Relaxed structures: Fm-3m Pd(110) on I-42d ZnSnAs2(110)

9 cells of Pd(110) on 2 of ZnSnAs2(110), with [1-1-4] along [1-10]; the film is strained by +0.1% and +0.1% in the plane and +0.2% along its normal. The learned potential PET-MAD placed the film on the substrate, for up to three pairs of terminations. DFT then relaxed up to 6 Å on each side of the interface, with the rest of the substrate held and the rest of the film rigid, and the same atoms of each slab alone.

The interface (As44Pd81Sn22Zn22), relaxed in r2SCAN+rVV10:
169
Lattice="4.7749 6.7572 0 -9.5624 6.7572 0 0 0 48" pbc="T T F"
As -2.312 4.075 7.438
As -6.959 7.546 7.382
As 0.21 7.546 7.382
As -4.705 10.832 7.438
Sn -9.188 6.585 8.066
Sn -2.019 6.585 8.066
Zn -6.889 9.847 8.101
Zn 0.28 9.847 8.101
As -5.923 4.325 9.617
As 1.245 4.325 9.617
Zn -6.056 6.801 9.564
Zn 1.112 6.801 9.564
Sn -1.184 3.35 9.69
Sn -3.578 10.108 9.69
As -3.691 7.495 9.823
As 3.478 7.495 9.823
As -7.218 7.519 11.652
As -0.05 7.519 11.652
Sn -4.774 3.385 11.774
Zn -2.385 6.745 11.792
Sn -7.168 10.142 11.774
Zn -4.779 13.503 11.792
As -2.319 4.293 11.88
As -4.713 11.051 11.88
As -1.139 0.924 13.74
As -3.533 7.681 13.74
Zn -1.197 3.379 13.837
Sn -5.978 6.757 13.837
Sn 1.191 6.757 13.837
Zn -3.591 10.136 13.837
As 1.136 4.144 13.934
As -1.258 10.901 13.934
As -2.448 4.144 15.808
As -4.842 10.901 15.808
Sn 0 0 15.906
Zn -4.781 3.379 15.906
Zn 2.388 3.379 15.906
Sn -2.394 6.757 15.906
As -7.117 7.681 16.003
As 0.051 7.681 16.003
As -5.92 4.303 17.877
As 1.248 4.303 17.877
Sn -1.197 3.379 17.974
Zn -5.978 6.757 17.974
Zn 1.191 6.757 17.974
Sn -3.591 10.136 17.974
As -3.645 7.522 18.072
As 3.523 7.522 18.072
As -7.229 7.522 19.945
As -0.061 7.522 19.945
Zn 0 0 20.043
Sn -4.781 3.379 20.043
Sn 2.388 3.379 20.043
Zn -2.394 6.757 20.043
As -2.336 4.303 20.14
As -4.73 11.06 20.14
As -1.139 0.924 22.014
As -3.533 7.681 22.014
Zn -1.197 3.379 22.111
Sn -5.978 6.757 22.111
Sn 1.191 6.757 22.111
Zn -3.591 10.136 22.111
As 1.136 4.144 22.209
As -1.258 10.901 22.209
As -2.493 4.214 23.995
Zn -4.741 3.352 24.134
Zn -7.085 10.134 24.079
Sn -2.459 6.813 24.222
As -7.127 7.721 24.249
As -4.763 10.835 24.152
Sn -4.772 13.435 24.153
As 0.016 7.646 24.312
Zn 1.302 6.309 25.902
As 1.096 3.898 26.011
As -5.881 4.43 26.017
Zn -5.866 6.863 26.134
As 3.389 7.512 26.176
Sn -1.526 3.425 26.305
As -3.52 7.644 26.531
Sn -3.573 10.318 26.491
Sn 1.375 2.671 28.38
Sn -5.015 4.61 28.471
Zn 3.1 6.943 28.525
Zn -2.057 7.239 28.545
As -6.609 7.109 28.643
As -3.336 2.414 28.717
As -0.479 4.972 28.742
As -4.918 11.41 28.679
Pd -8.936 7.038 29.598
Pd -4.32 6.997 29.642
Pd 0.551 7.04 29.576
Pd -1.014 2.545 29.675
Pd 2.171 4.834 29.665
Pd -1.058 9.232 29.726
Pd -5.79 9.317 29.65
Pd -2.641 11.507 29.68
Pd -2.683 4.821 29.763
Pd -3.433 9.269 31.045
Pd 1.339 2.546 31.122
Pd -1.874 7.035 31.114
Pd 2.98 7.057 31.089
Pd -3.428 2.512 31.169
Pd -5.06 4.765 31.171
Pd -0.23 4.816 31.162
Pd -6.623 7.061 31.156
Pd -5.016 11.536 31.16
Pd -1.035 2.541 32.528
Pd -2.638 4.781 32.544
Pd 2.147 4.798 32.514
Pd -9.009 7.04 32.506
Pd -4.226 7.047 32.503
Pd 0.556 7.04 32.502
Pd -5.816 9.301 32.514
Pd -1.066 9.267 32.523
Pd -2.656 11.528 32.528
Pd -3.438 2.526 33.884
Pd 1.347 2.532 33.88
Pd -5.033 4.787 33.891
Pd -0.239 4.793 33.891
Pd -6.62 7.04 33.871
Pd -1.84 7.035 33.882
Pd 2.944 7.04 33.872
Pd -3.443 9.284 33.876
Pd -5.035 11.546 33.89
Pd -1.044 2.534 35.272
Pd -2.639 4.787 35.272
Pd 2.14 4.787 35.272
Pd -9.012 7.039 35.272
Pd -4.233 7.039 35.272
Pd 0.546 7.039 35.272
Pd -5.828 9.291 35.272
Pd -1.049 9.291 35.272
Pd -2.643 11.544 35.272
Pd -3.433 2.535 36.617
Pd 1.346 2.535 36.617
Pd -5.027 4.788 36.617
Pd -0.248 4.788 36.617
Pd -6.622 7.04 36.617
Pd -1.843 7.04 36.617
Pd 2.936 7.04 36.617
Pd -3.437 9.293 36.617
Pd -5.032 11.545 36.617
Pd -1.042 2.535 37.988
Pd -2.636 4.787 37.988
Pd 2.143 4.787 37.988
Pd -9.01 7.04 37.988
Pd -4.231 7.04 37.988
Pd 0.548 7.04 37.988
Pd -5.825 9.292 37.988
Pd -1.046 9.292 37.988
Pd -2.641 11.545 37.988
Pd -3.43 2.534 39.398
Pd 1.349 2.534 39.398
Pd -5.024 4.786 39.398
Pd -0.245 4.786 39.398
Pd -6.619 7.038 39.398
Pd -1.839 7.038 39.398
Pd 2.94 7.038 39.398
Pd -3.434 9.291 39.398
Pd -5.028 11.543 39.398
Pd -1.04 2.534 40.665
Pd -2.634 4.786 40.665
Pd 2.145 4.786 40.665
Pd -9.008 7.039 40.665
Pd -4.229 7.039 40.665
Pd 0.55 7.038 40.665
Pd -5.823 9.291 40.665
Pd -1.044 9.291 40.665
Pd -2.638 11.543 40.665

The strained slab of Fm-3m Pd(110) alone (Pd81), relaxed in r2SCAN+rVV10:
81
Lattice="4.7749 6.7572 0 -9.5624 6.7572 0 0 0 24" pbc="T T F"
Pd -1.047 2.528 6.601
Pd -2.642 4.78 6.602
Pd 2.138 4.78 6.602
Pd -9.014 7.033 6.602
Pd -4.237 7.032 6.601
Pd 0.544 7.033 6.601
Pd -5.831 9.285 6.602
Pd -1.049 9.286 6.601
Pd -2.644 11.538 6.602
Pd -3.436 2.527 7.85
Pd 1.343 2.527 7.849
Pd -0.252 4.78 7.848
Pd -6.625 7.032 7.85
Pd -1.846 7.032 7.847
Pd 2.934 7.032 7.849
Pd -3.44 9.284 7.847
Pd -5.034 11.537 7.848
Pd -5.031 4.779 7.851
Pd -1.046 2.526 9.274
Pd -2.64 4.778 9.274
Pd 2.139 4.778 9.274
Pd -9.014 7.03 9.274
Pd -4.235 7.031 9.274
Pd 0.544 7.03 9.273
Pd -5.829 9.283 9.274
Pd -1.051 9.282 9.273
Pd -2.645 11.535 9.274
Pd -3.436 2.524 10.625
Pd 1.344 2.524 10.625
Pd -5.03 4.777 10.625
Pd -0.251 4.777 10.625
Pd -6.624 7.029 10.625
Pd -1.845 7.029 10.624
Pd 2.934 7.029 10.625
Pd -3.44 9.282 10.624
Pd -5.034 11.534 10.625
Pd -1.046 2.524 12.008
Pd -2.64 4.777 12.008
Pd 2.139 4.777 12.008
Pd -9.014 7.029 12.008
Pd -4.235 7.029 12.008
Pd 0.544 7.029 12.008
Pd -5.829 9.281 12.008
Pd -1.05 9.281 12.008
Pd -2.644 11.534 12.008
Pd -3.435 2.525 13.354
Pd 1.345 2.525 13.354
Pd -5.029 4.778 13.354
Pd -0.25 4.778 13.354
Pd -6.623 7.03 13.354
Pd -1.844 7.03 13.354
Pd 2.935 7.03 13.354
Pd -3.439 9.282 13.354
Pd -5.033 11.535 13.354
Pd -1.044 2.525 14.724
Pd -2.638 4.777 14.724
Pd 2.141 4.777 14.724
Pd -9.012 7.03 14.724
Pd -4.232 7.03 14.724
Pd 0.547 7.03 14.724
Pd -5.827 9.282 14.724
Pd -1.048 9.282 14.724
Pd -2.642 11.535 14.724
Pd -3.431 2.524 16.135
Pd 1.348 2.524 16.135
Pd -5.026 4.776 16.135
Pd -0.246 4.776 16.135
Pd -6.62 7.028 16.135
Pd -1.841 7.028 16.135
Pd 2.938 7.028 16.135
Pd -3.435 9.281 16.135
Pd -5.03 11.533 16.135
Pd -1.041 2.524 17.402
Pd -2.636 4.776 17.402
Pd 2.143 4.776 17.402
Pd -9.009 7.028 17.402
Pd -4.23 7.028 17.402
Pd 0.549 7.028 17.402
Pd -5.825 9.281 17.402
Pd -1.045 9.281 17.402
Pd -2.64 11.533 17.402
